Relaxed structures from a DFT study of Ti on Ga's site at the intrinsic stacking fault on (111) in GaP (F-43m)

They can include metastable forms, forms that only their symmetry keeps from distorting, and reference structures, such as a clean host or a free molecule. Many lattices were held, and may come from another functional. Learned potentials proposed many of the starting structures, and made any amorphous part.

A periodic cell with the fault and a point defect at one site (95 Ga, 96 P and 1 Ti atoms, charge +1), relaxed in r2SCAN:
192
Lattice="11.5961 -6.695 0 0 13.3901 0 0 0 25.2799" pbc="T T T"
P 5.798 -3.347 2.348
P 9.663 -3.347 2.347
P 0 0 2.348
P 3.865 0 2.348
P 7.73 0 2.348
P 1.932 3.348 2.347
P 5.798 3.348 2.348
P 9.663 3.348 2.348
P 0 6.695 2.348
P 3.865 6.695 2.348
P 7.731 6.695 2.348
P 1.932 10.042 2.347
Ga 7.731 -4.463 3.132
Ga 1.933 -1.116 3.131
Ga 5.798 -1.115 3.132
Ga 9.663 -1.116 3.132
Ga 0 2.233 3.131
Ga 3.865 2.232 3.131
Ga 7.731 2.232 3.132
Ga 1.933 5.579 3.132
Ga 5.798 5.58 3.132
Ga 9.663 5.579 3.132
Ga 0 8.927 3.132
Ga 3.865 8.927 3.132
P 7.731 -4.462 5.502
P 1.933 -1.116 5.502
P 5.799 -1.115 5.502
P 9.664 -1.114 5.502
P 0 2.233 5.502
P 3.867 2.233 5.502
P 7.732 2.233 5.502
P 1.934 5.581 5.502
P 5.8 5.581 5.502
P 9.664 5.58 5.502
P 0.001 8.927 5.502
P 3.866 8.927 5.502
Ga 9.664 -5.578 6.282
Ga 3.867 -2.231 6.282
Ga 7.732 -2.231 6.285
Ga 1.934 1.117 6.278
Ga 5.8 1.116 6.282
Ga 9.664 1.117 6.286
Ga 0.001 4.465 6.282
Ga 3.866 4.465 6.282
Ga 7.731 4.464 6.285
Ga 1.934 7.812 6.285
Ga 5.799 7.812 6.286
Ga 0 11.159 6.282
P 9.658 -5.575 8.657
P 7.731 -2.23 8.656
P 11.591 -2.227 8.656
P 1.934 1.117 8.655
P 5.806 1.12 8.656
P 9.664 1.117 8.657
P 3.873 4.469 8.656
P 7.733 4.465 8.656
P 1.934 7.811 8.656
P 5.8 7.812 8.657
P 0.001 11.152 8.656
P 3.867 11.152 8.656
Ga 5.802 -3.349 9.448
Ga 9.661 -3.345 9.447
Ga 3.877 -0.005 9.417
Ga 7.736 -0.001 9.448
Ga 9.662 3.347 9.448
Ga 1.934 3.36 9.418
Ga 5.803 3.351 9.447
Ga 0.001 6.7 9.448
Ga 3.867 6.7 9.448
Ga 7.729 6.694 9.448
Ga 11.588 6.69 9.419
Ga 1.934 10.039 9.448
P 5.804 -3.352 11.828
P 9.657 -3.342 11.828
P 3.899 -0.018 11.823
P 7.738 -0.002 11.829
P 9.66 3.344 11.829
P 1.934 3.385 11.824
P 5.807 3.353 11.828
P 0 6.701 11.828
P 3.868 6.701 11.829
P 7.727 6.694 11.829
P 11.565 6.677 11.824
P 1.934 10.034 11.829
Ga 9.629 -5.56 12.647
Ga 7.726 -2.228 12.638
Ga 11.563 -2.209 12.646
Ti 1.933 1.116 12.6
Ga 5.835 1.135 12.646
Ga 9.665 1.116 12.639
Ga 3.901 4.485 12.646
Ga 7.738 4.467 12.638
Ga 1.934 7.805 12.638
Ga 5.799 7.811 12.639
Ga 0 11.118 12.647
Ga 3.869 11.118 12.646
P 7.731 -2.232 15.01
P 11.59 -2.225 15.013
P 1.934 1.116 14.995
P 5.808 1.118 15.013
P 9.664 1.116 15.009
P 3.873 4.47 15.013
P 7.732 4.463 15.01
P 11.595 4.454 15.013
P 1.933 7.81 15.01
P 5.799 7.811 15.009
P 9.655 7.813 15.014
P 3.868 11.149 15.013
Ga 5.806 -3.353 15.81
Ga 9.659 -3.345 15.812
Ga 3.896 -0.017 15.808
Ga 7.739 -0.004 15.81
Ga 9.657 3.343 15.81
Ga 1.933 3.381 15.808
Ga 5.803 3.35 15.812
Ga 0 6.704 15.81
Ga 3.866 6.703 15.81
Ga 7.724 6.691 15.81
Ga 11.568 6.678 15.808
Ga 1.934 10.037 15.812
P 9.66 -3.347 18.17
P 0.001 0 18.166
P 3.863 0 18.165
P 7.73 -0.001 18.169
P 11.594 -0.001 18.169
P 1.932 3.345 18.165
P 5.799 3.348 18.17
P 9.662 3.345 18.169
P 3.865 6.694 18.169
P 7.729 6.694 18.169
P 1.932 10.039 18.17
P 5.797 10.04 18.169
Ga 11.592 -4.462 18.957
Ga 5.8 -1.119 18.957
Ga 9.662 -1.116 18.961
Ga 3.867 2.232 18.957
Ga 7.731 2.23 18.961
Ga 11.595 2.23 18.961
Ga 1.932 5.582 18.957
Ga 5.797 5.579 18.961
Ga 9.659 5.576 18.957
Ga 3.865 8.925 18.961
Ga 7.729 8.925 18.961
Ga 1.932 12.269 18.957
P 5.795 -1.116 21.319
P 9.662 -1.117 21.323
P -0.001 2.23 21.319
P 3.863 2.23 21.319
P 7.729 2.231 21.322
P 11.595 2.23 21.323
P 1.931 5.576 21.319
P 5.797 5.578 21.323
P 9.664 5.579 21.319
P 3.864 8.925 21.323
P 7.729 8.926 21.323
P 1.931 12.274 21.319
Ga 9.662 -5.58 22.109
Ga 7.729 -2.232 22.109
Ga 11.594 -2.233 22.109
Ga 1.932 1.115 22.109
Ga 5.797 1.115 22.109
Ga 9.662 1.115 22.111
Ga 3.864 4.462 22.109
Ga 7.731 4.463 22.109
Ga 1.932 7.809 22.109
Ga 5.797 7.809 22.111
Ga -0.001 11.157 22.109
Ga 3.863 11.157 22.109
P 9.663 -5.58 24.474
P 3.864 -2.232 24.474
P 7.729 -2.232 24.474
P 1.932 1.115 24.473
P 5.797 1.115 24.474
P 9.662 1.115 24.475
P -0.001 4.462 24.474
P 3.864 4.462 24.474
P 7.731 4.463 24.474
P 1.932 7.809 24.474
P 5.797 7.81 24.475
P -0.001 11.158 24.474
Ga 5.797 -3.348 25.261
Ga 9.662 -3.348 25.259
Ga -0.001 0 25.261
Ga 3.864 0 25.26
Ga 7.729 0 25.26
Ga 1.932 3.347 25.26
Ga 5.798 3.347 25.26
Ga 9.663 3.347 25.26
Ga -0.001 6.694 25.261
Ga 3.864 6.694 25.26
Ga 7.73 6.695 25.26
Ga 1.932 10.041 25.259

A periodic cell with the fault and a point defect at one site (95 Ga, 96 P and 1 Ti atoms, charge +1), relaxed in r2SCAN:
192
Lattice="11.5961 -6.695 0 0 13.3901 0 0 0 25.2799" pbc="T T T"
P 5.799 -3.348 2.346
P 9.663 -3.346 2.345
P 0.001 0 2.346
P 3.868 0 2.345
P 7.731 0 2.346
P 1.934 3.349 2.345
P 5.799 3.348 2.346
P 9.663 3.346 2.345
P 0.001 6.695 2.346
P 3.866 6.695 2.346
P 7.73 6.695 2.345
P 1.934 10.041 2.345
Ga 7.732 -4.464 3.125
Ga 1.935 -1.117 3.122
Ga 5.8 -1.116 3.129
Ga 9.664 -1.114 3.129
Ga 0.001 2.234 3.122
Ga 3.866 2.231 3.125
Ga 7.731 2.231 3.129
Ga 1.934 5.581 3.129
Ga 5.797 5.579 3.129
Ga 9.662 5.578 3.122
Ga 0.001 8.927 3.125
Ga 3.867 8.926 3.129
P 7.727 -4.461 5.5
P 1.94 -1.119 5.497
P 5.801 -1.117 5.501
P 9.665 -1.113 5.501
P 0.001 2.239 5.497
P 3.871 2.235 5.5
P 7.729 2.231 5.501
P 1.933 5.582 5.501
P 5.797 5.578 5.501
P 9.658 5.576 5.497
P 0.001 8.922 5.5
P 3.869 8.926 5.501
Ga 9.664 -5.578 6.252
Ga 3.874 -2.235 6.286
Ga 7.735 -2.229 6.287
Ga 1.935 1.117 6.252
Ga 5.8 1.112 6.287
Ga 9.661 1.118 6.287
Ga 0.001 4.472 6.286
Ga 3.863 4.467 6.287
Ga 7.725 4.46 6.286
Ga 1.938 7.813 6.287
Ga 5.799 7.807 6.287
Ga 0.001 11.158 6.252
P 9.646 -5.568 8.652
P 3.875 -2.236 8.656
P 7.73 -2.229 8.657
P 1.954 1.128 8.652
P 5.803 1.117 8.657
P 9.664 1.113 8.657
P 0.001 4.473 8.656
P 3.869 4.466 8.657
P 7.724 4.459 8.656
P 1.935 7.808 8.657
P 5.796 7.812 8.657
P 0.001 11.137 8.652
Ga 5.806 -3.351 9.464
Ga 9.665 -3.311 9.471
Ti 0.002 0.001 9.468
Ga 3.898 -0.018 9.471
Ga 7.732 0.001 9.464
Ga 5.792 3.344 9.464
Ga 9.633 3.331 9.471
Ga 1.934 3.384 9.471
Ga 0.001 6.703 9.464
Ga 3.867 6.696 9.464
Ga 7.702 6.677 9.471
Ga 1.965 10.025 9.471
P 5.799 -3.347 11.837
P 9.662 -3.339 11.839
P 3.874 -0.002 11.839
P 7.731 0 11.836
P 5.798 3.348 11.837
P 9.658 3.342 11.839
P 1.935 3.356 11.839
P 0 6.695 11.837
P 3.866 6.695 11.836
P 7.723 6.693 11.839
P 1.939 10.037 11.839
P 0.001 0 11.851
Ga 9.629 -5.559 12.648
Ga 3.87 -2.234 12.644
Ga 7.725 -2.227 12.641
Ga 1.968 1.136 12.648
Ga 5.805 1.119 12.642
Ga 9.663 1.108 12.641
Ga 0 4.468 12.644
Ga 3.872 4.468 12.642
Ga 7.727 4.461 12.644
Ga 1.933 7.803 12.641
Ga 5.792 7.814 12.641
Ga 0 11.118 12.648
P 9.661 -5.578 15.014
P 3.867 -2.233 15.013
P 7.73 -2.231 15.012
P 1.935 1.117 15.014
P 5.799 1.116 15.012
P 9.663 1.114 15.012
P 0 4.465 15.013
P 3.866 4.464 15.012
P 7.729 4.462 15.013
P 1.933 7.809 15.012
P 5.797 7.811 15.012
P 0 11.156 15.014
Ga 5.8 -3.349 15.806
Ga 9.663 -3.342 15.806
Ga 0 0 15.802
Ga 3.87 -0.003 15.806
Ga 7.731 0 15.806
Ga 5.797 3.346 15.807
Ga 9.659 3.344 15.806
Ga 1.933 3.353 15.806
Ga 0 6.697 15.807
Ga 3.865 6.695 15.806
Ga 7.726 6.693 15.806
Ga 1.937 10.039 15.806
P 5.797 -3.348 18.167
P 9.663 -3.348 18.166
P -0.001 -0.001 18.163
P 3.865 -0.001 18.166
P 7.73 -0.001 18.167
P 1.932 3.347 18.166
P 5.798 3.347 18.167
P 9.663 3.347 18.166
P -0.001 6.694 18.167
P 3.865 6.694 18.167
P 7.73 6.695 18.166
P 1.932 10.042 18.166
Ga 7.73 -4.464 18.955
Ga 1.932 -1.117 18.953
Ga 5.798 -1.117 18.955
Ga 9.663 -1.116 18.955
Ga 0 2.231 18.953
Ga 3.865 2.231 18.955
Ga 7.73 2.231 18.955
Ga 1.932 5.579 18.955
Ga 5.797 5.579 18.955
Ga 9.663 5.578 18.953
Ga 0 8.926 18.955
Ga 3.865 8.926 18.955
P 7.73 -4.464 21.319
P 1.932 -1.116 21.318
P 5.797 -1.117 21.319
P 9.663 -1.117 21.319
P 0 2.23 21.318
P 3.865 2.231 21.319
P 7.731 2.231 21.319
P 1.932 5.578 21.319
P 5.798 5.578 21.319
P 9.663 5.579 21.318
P 0 8.926 21.319
P 3.865 8.926 21.319
Ga 9.663 -5.58 22.105
Ga 3.865 -2.232 22.105
Ga 7.731 -2.232 22.105
Ga 1.933 1.115 22.105
Ga 5.798 1.115 22.105
Ga 9.663 1.115 22.105
Ga 0 4.462 22.105
Ga 3.865 4.463 22.105
Ga 7.731 4.463 22.105
Ga 1.933 7.81 22.105
Ga 5.798 7.81 22.105
Ga 0 11.157 22.105
P 9.663 -5.58 24.472
P 3.866 -2.232 24.472
P 7.731 -2.232 24.472
P 1.933 1.115 24.472
P 5.798 1.115 24.472
P 9.663 1.115 24.472
P 0 4.463 24.472
P 3.865 4.463 24.472
P 7.731 4.463 24.472
P 1.933 7.81 24.472
P 5.798 7.81 24.472
P 0 11.157 24.472
Ga 5.799 -3.348 25.255
Ga 9.663 -3.348 25.255
Ga 0 -0.001 25.254
Ga 3.866 0 25.255
Ga 7.731 0 25.256
Ga 1.933 3.347 25.255
Ga 5.798 3.347 25.255
Ga 9.663 3.347 25.255
Ga 0 6.695 25.255
Ga 3.866 6.695 25.256
Ga 7.731 6.695 25.255
Ga 1.933 10.042 25.255

A periodic cell with the fault and a point defect at one site (95 Ga, 96 P and 1 Ti atoms, charge +1), relaxed in r2SCAN:
192
Lattice="11.5961 -6.695 0 0 13.3901 0 0 0 25.2799" pbc="T T T"
P 9.664 -3.348 2.35
P 0 0 2.35
P 3.865 0 2.35
P 1.933 3.347 2.35
P 9.664 3.347 2.35
P 7.731 6.695 2.35
P 1.932 10.042 2.35
P 5.798 -3.348 2.35
P 7.731 -0.001 2.351
P 5.799 3.348 2.35
P 0 6.694 2.35
P 3.866 6.695 2.351
Ga 7.731 -4.464 3.136
Ga 1.933 -1.116 3.136
Ga 5.798 -1.116 3.137
Ga 9.664 -1.117 3.137
Ga 0 2.231 3.136
Ga 3.866 2.231 3.136
Ga 7.731 2.231 3.137
Ga 1.933 5.578 3.137
Ga 5.799 5.579 3.137
Ga 9.664 5.579 3.136
Ga 0 8.926 3.136
Ga 3.865 8.927 3.137
P 7.73 -4.464 5.504
P 1.932 -1.116 5.504
P 5.797 -1.117 5.504
P 9.663 -1.117 5.505
P -0.001 2.231 5.504
P 3.865 2.231 5.504
P 7.73 2.231 5.504
P 1.932 5.578 5.505
P 5.798 5.578 5.505
P 9.663 5.579 5.504
P -0.001 8.926 5.504
P 3.865 8.926 5.504
Ga 9.662 -5.579 6.287
Ga 3.865 -2.232 6.288
Ga 7.73 -2.232 6.288
Ga 1.933 1.116 6.287
Ga 5.798 1.115 6.288
Ga 9.663 1.115 6.288
Ga -0.001 4.462 6.288
Ga 3.865 4.463 6.288
Ga 7.731 4.463 6.288
Ga 1.932 7.81 6.288
Ga 5.798 7.81 6.288
Ga 0 11.157 6.287
P 7.73 -2.232 8.657
P 1.932 1.115 8.657
P 5.798 1.115 8.657
P 9.662 1.115 8.657
P -0.001 4.463 8.658
P 3.864 4.463 8.657
P 7.729 4.462 8.658
P 1.932 7.81 8.657
P 5.796 7.81 8.657
P 9.662 7.81 8.657
P -0.001 11.157 8.657
P 3.865 11.157 8.658
Ga 5.798 -3.349 9.446
Ga 9.662 -3.347 9.443
Ga -0.001 -0.001 9.439
Ga 3.866 -0.001 9.443
Ga 7.73 -0.001 9.446
Ga 1.932 3.348 9.443
Ga 5.796 3.346 9.446
Ga 9.662 3.346 9.443
Ga -0.001 6.695 9.446
Ga 3.865 6.694 9.446
Ga 7.729 6.694 9.442
Ga 1.933 10.041 9.442
P 5.799 -3.349 11.828
P 9.663 -3.341 11.829
P -0.001 -0.001 11.828
P 3.871 -0.004 11.829
P 7.73 0 11.828
P 5.796 3.346 11.828
P 9.656 3.343 11.829
P 1.932 3.354 11.829
P 0 6.696 11.828
P 3.865 6.694 11.828
P 7.724 6.691 11.829
P 1.938 10.038 11.829
Ga 9.653 -5.574 12.592
Ga 3.869 -2.235 12.622
Ga 7.727 -2.23 12.622
Ga 1.941 1.121 12.592
Ga 5.801 1.116 12.622
Ga 9.662 1.112 12.622
Ga -0.001 4.467 12.622
Ga 3.867 4.465 12.622
Ga 7.726 4.46 12.622
Ga 1.933 7.807 12.622
Ga 5.794 7.811 12.622
Ga -0.001 11.146 12.592
P 9.628 -5.558 14.997
P 3.874 -2.237 15.001
P 7.727 -2.227 15.002
P 1.969 1.137 14.997
P 5.805 1.117 15.002
P 9.663 1.109 15.002
P 0 4.473 15.002
P 3.87 4.468 15.002
P 7.723 4.458 15.001
P 1.935 7.804 15.002
P 5.792 7.813 15.002
P 0 11.117 14.997
Ti 0.001 0 15.75
Ga 5.805 -3.351 15.807
Ga 9.662 -3.305 15.815
Ga 3.903 -0.019 15.815
Ga 7.732 0 15.807
Ga 5.792 3.343 15.807
Ga 9.629 3.325 15.815
Ga 1.935 3.389 15.815
Ga 0.001 6.703 15.807
Ga 3.866 6.695 15.807
Ga 7.694 6.676 15.815
Ga 1.969 10.02 15.815
P 5.799 -3.346 18.168
P 9.659 -3.342 18.171
P 0.002 0 18.152
P 3.874 0.003 18.171
P 7.733 0 18.168
P 5.8 3.348 18.168
P 9.664 3.34 18.171
P 1.94 3.353 18.171
P 0.002 6.695 18.168
P 3.867 6.696 18.168
P 7.725 6.698 18.171
P 1.936 10.035 18.171
Ga 7.727 -4.46 18.965
Ga 1.961 -1.13 18.962
Ga 5.806 -1.118 18.966
Ga 9.664 -1.108 18.965
Ga 3.872 2.235 18.965
Ga 7.727 2.228 18.966
Ga 0.002 2.262 18.962
Ga 1.935 5.587 18.966
Ga 5.793 5.577 18.965
Ga 9.639 5.565 18.962
Ga 0.002 8.921 18.965
Ga 3.873 8.923 18.965
P 7.731 -4.462 21.324
P 1.933 -1.114 21.321
P 5.801 -1.115 21.325
P 9.665 -1.115 21.325
P 0.002 2.23 21.321
P 3.869 2.233 21.324
P 7.733 2.231 21.325
P 1.935 5.58 21.325
P 5.799 5.58 21.325
P 9.668 5.581 21.321
P 0.002 8.925 21.324
P 3.867 8.926 21.325
Ga 9.662 -5.577 22.112
Ga 3.87 -2.233 22.113
Ga 7.733 -2.231 22.117
Ga 1.938 1.118 22.112
Ga 5.8 1.116 22.117
Ga 9.665 1.116 22.117
Ga 0.002 4.466 22.112
Ga 3.867 4.464 22.117
Ga 7.73 4.463 22.112
Ga 1.935 7.811 22.117
Ga 5.8 7.811 22.117
Ga 0.002 11.155 22.112
P 9.665 -5.579 24.475
P 3.865 -2.231 24.475
P 7.732 -2.231 24.478
P 1.934 1.116 24.474
P 5.8 1.116 24.478
P 9.665 1.116 24.478
P 0.001 4.461 24.475
P 3.867 4.464 24.478
P 7.734 4.464 24.475
P 1.934 7.811 24.478
P 5.799 7.811 24.478
P 0.001 11.159 24.475
Ga 5.799 -3.347 25.265
Ga 9.664 -3.348 25.265
Ga 0.001 0 25.265
Ga 3.866 0.001 25.265
Ga 7.732 0 25.267
Ga 1.934 3.347 25.265
Ga 5.8 3.348 25.265
Ga 9.665 3.348 25.265
Ga 0.001 6.694 25.265
Ga 3.867 6.695 25.267
Ga 7.732 6.696 25.265
Ga 1.934 10.043 25.265

A periodic cell with the fault and a point defect at one site (95 Ga, 96 P and 1 Ti atoms, charge +1), relaxed in r2SCAN:
192
Lattice="11.5961 -6.695 0 0 13.3901 0 0 0 25.2799" pbc="T T T"
P 5.802 -3.348 2.345
P 9.66 -3.345 2.345
P 3.873 -0.003 2.34
P 7.734 -0.001 2.345
P 9.662 3.347 2.345
P 1.934 3.355 2.34
P 5.804 3.351 2.344
P 0.002 6.698 2.345
P 3.866 6.698 2.345
P 7.73 6.694 2.345
P 11.591 6.692 2.341
P 1.934 10.038 2.344
Ga 1.934 -1.116 3.096
Ga 5.807 -1.119 3.13
Ga 9.668 -1.113 3.132
Ga 0.001 2.232 3.096
Ga 3.868 2.233 3.095
Ga 7.733 2.228 3.132
Ga 11.594 2.234 3.132
Ga 1.934 5.588 3.13
Ga 5.796 5.583 3.132
Ga 9.658 5.575 3.13
Ga 3.871 8.929 3.132
Ga 7.732 8.923 3.132
P 7.73 -4.462 5.503
P 11.577 -4.45 5.497
P 5.809 -1.12 5.501
P 9.664 -1.112 5.502
P 3.89 2.245 5.497
P 7.736 2.233 5.502
P 1.935 5.59 5.501
P 5.803 5.583 5.502
P 9.658 5.576 5.501
P 0.001 8.924 5.503
P 3.869 8.924 5.502
P 1.936 12.25 5.497
Ga 3.901 -2.249 6.312
Ga 7.74 -2.234 6.304
Ti 1.935 1.117 6.297
Ga 5.832 1.098 6.311
Ga 9.665 1.117 6.304
Ga 11.566 4.447 6.311
Ga 0.003 4.502 6.312
Ga 3.867 4.501 6.311
Ga 7.727 4.461 6.303
Ga 1.935 7.82 6.304
Ga 5.801 7.811 6.304
Ga 9.635 7.793 6.311
P 9.658 -5.575 8.669
P 7.731 -2.23 8.665
P 11.592 -2.226 8.669
P 1.935 1.117 8.686
P 5.807 1.12 8.669
P 9.665 1.117 8.665
P 3.873 4.469 8.669
P 7.733 4.465 8.665
P 1.934 7.811 8.665
P 5.799 7.812 8.665
P 0 11.152 8.669
P 3.868 11.152 8.669
Ga 5.806 -3.351 9.469
Ga 9.659 -3.343 9.469
Ga 3.9 -0.018 9.476
Ga 7.739 -0.002 9.468
Ga 9.659 3.345 9.468
Ga 1.934 3.386 9.476
Ga 5.805 3.352 9.469
Ga 0.001 6.704 9.469
Ga 3.867 6.704 9.468
Ga 7.725 6.693 9.468
Ga 11.565 6.678 9.476
Ga 1.934 10.037 9.469
P 11.595 -6.695 11.841
P 5.799 -3.348 11.839
P 9.662 -3.346 11.838
P 3.866 0 11.841
P 7.731 0 11.839
P 1.932 3.349 11.841
P 5.799 3.349 11.838
P 9.662 3.347 11.838
P 0 6.697 11.839
P 3.865 6.697 11.838
P 7.729 6.695 11.838
P 1.932 10.042 11.838
Ga 9.658 -5.576 12.637
Ga 7.729 -2.231 12.639
Ga 11.591 -2.229 12.637
Ga 1.932 1.116 12.636
Ga 5.802 1.118 12.637
Ga 9.663 1.116 12.638
Ga 3.869 4.467 12.637
Ga 7.731 4.465 12.638
Ga 1.932 7.81 12.639
Ga 5.797 7.811 12.638
Ga -0.001 11.154 12.637
Ga 3.865 11.154 12.637
P 9.662 -5.579 15.009
P 3.864 -2.231 15.009
P 7.73 -2.231 15.01
P 11.595 -2.232 15.009
P 1.931 1.116 15.007
P 5.797 1.116 15.009
P 9.662 1.116 15.01
P 3.864 4.464 15.009
P 7.729 4.464 15.01
P 11.595 4.464 15.009
P 1.931 7.811 15.01
P 5.797 7.811 15.01
Ga 11.595 -6.695 15.799
Ga 5.797 -3.347 15.8
Ga 9.662 -3.347 15.8
Ga 3.864 0 15.799
Ga 7.73 0 15.8
Ga 11.595 0.001 15.8
Ga 1.931 3.348 15.799
Ga 5.797 3.348 15.8
Ga 9.662 3.348 15.8
Ga 3.864 6.696 15.8
Ga 7.729 6.695 15.8
Ga 1.931 10.043 15.8
P 11.594 -6.695 18.162
P 5.796 -3.347 18.163
P 9.662 -3.348 18.163
P 3.863 0 18.163
P 7.729 0 18.163
P 11.594 0 18.163
P 1.931 3.347 18.162
P 5.796 3.347 18.163
P 9.662 3.348 18.163
P 3.864 6.695 18.163
P 7.729 6.695 18.163
P 1.931 10.043 18.163
Ga 7.729 -4.463 18.948
Ga 11.594 -4.463 18.949
Ga 1.931 -1.116 18.949
Ga 5.796 -1.116 18.949
Ga 9.661 -1.116 18.948
Ga 3.864 2.232 18.948
Ga 7.729 2.232 18.948
Ga 11.594 2.232 18.948
Ga 1.931 5.579 18.949
Ga 5.797 5.579 18.948
Ga 9.662 5.579 18.949
Ga 3.864 8.927 18.948
P 7.729 -4.463 21.316
P 11.595 -4.463 21.316
P 1.931 -1.116 21.316
P 5.797 -1.116 21.316
P 9.662 -1.116 21.315
P 3.864 2.232 21.316
P 7.73 2.232 21.315
P 11.595 2.231 21.316
P 1.931 5.579 21.316
P 5.797 5.579 21.316
P 9.662 5.579 21.316
P 3.864 8.926 21.316
Ga 9.662 -5.579 22.099
Ga 3.864 -2.232 22.099
Ga 7.73 -2.232 22.1
Ga 11.595 -2.232 22.099
Ga 1.932 1.116 22.099
Ga 5.797 1.116 22.099
Ga 9.662 1.116 22.1
Ga 3.864 4.464 22.099
Ga 7.73 4.463 22.1
Ga 11.595 4.463 22.099
Ga 1.932 7.811 22.1
Ga 5.797 7.81 22.1
P 9.662 -5.579 24.469
P 3.867 -2.233 24.469
P 7.731 -2.232 24.47
P 1.933 1.116 24.469
P 5.8 1.116 24.469
P 9.663 1.116 24.469
P -0.001 4.465 24.469
P 3.866 4.465 24.469
P 7.731 4.464 24.47
P 1.933 7.811 24.47
P 5.798 7.811 24.469
P -0.001 11.157 24.469
Ga 9.665 -3.348 25.25
Ga 3.867 -0.001 25.245
Ga 1.933 3.35 25.245
Ga 5.798 3.347 25.248
Ga 11.595 6.694 25.245
Ga 1.933 10.043 25.249
Ga 5.8 -3.349 25.253
Ga 7.732 0 25.254
Ga 9.663 3.347 25.254
Ga 0 6.697 25.253
Ga 3.866 6.697 25.254
Ga 7.73 6.695 25.254
